Relaxed structures from a DFT study of the aqueous cleavage of the Si-O bond of SiH(OSiH3)2-OSiH3 (a cluster model of hydrogen silsesquioxane) by HF2⁻; 3 further explicit waters

They can include metastable forms and fragments. Learned potentials proposed many of the starting structures.

The reactants' complex (2 F, 17 H, 6 O and 4 Si atoms, charge -1, singlet), relaxed in B3LYP-D4 in a continuum of water:
29
pbc="F F F"
Si 0.863 -3.206 -1.34
O 0.333 -1.668 -1.01
Si 0.403 -0.117 -1.523
O -1.066 0.55 -1.275
Si -2.675 0.261 -1.572
O 1.468 0.702 -0.63
Si 2.761 1.706 -0.429
F 1.165 1.945 2.465
F 1.38 -0.297 2.844
O -0.979 2.487 0.967
O -0.693 -1.579 1.767
O -2.591 0.451 2.102
H 1.249 -3.296 -2.768
H -0.248 -4.137 -1.043
H 2.028 -3.509 -0.478
H 0.76 -0.08 -2.947
H -2.882 0.146 -3.035
H -3.435 1.41 -1.037
H -3.088 -0.997 -0.912
H 3.565 1.697 -1.676
H 3.585 1.206 0.691
H 2.289 3.082 -0.163
H 1.279 0.828 2.652
H -0.871 1.974 0.147
H -0.161 2.306 1.488
H -0.47 -1.659 0.824
H 0.096 -1.138 2.167
H -2.103 1.226 1.75
H -1.962 -0.294 1.973

The products' complex (2 F, 17 H, 6 O and 4 Si atoms, charge -1, singlet), relaxed in B3LYP-D4 in a continuum of water:
29
pbc="F F F"
Si 2.624 -1.199 2.247
O 1.368 -0.235 1.797
Si -0.288 -0.405 1.746
O -0.909 -0.964 0.293
Si -0.923 -2.484 -0.365
O 0.957 1.572 -1.116
Si 2.205 0.519 -1.411
F -0.208 -2.018 2.388
F -0.406 1.255 1.14
O -2.866 2.564 0.794
O -2.797 0.585 -1.181
O -1.08 1.872 -2.959
H 2.734 -2.388 1.368
H 3.861 -0.393 2.119
H 2.489 -1.644 3.656
H -1.167 -0.002 2.858
H -1.937 -3.342 0.293
H -1.29 -2.316 -1.792
H 0.407 -3.127 -0.279
H 2.647 0.82 -2.792
H 3.331 0.732 -0.471
H 1.764 -0.893 -1.328
H -1.99 2.288 1.121
H -2.253 1.039 -1.866
H -3.006 1.928 0.055
H 0.467 1.495 -0.262
H -2.14 0.086 -0.652
H -1.283 2.814 -3.058
H -0.313 1.84 -2.341
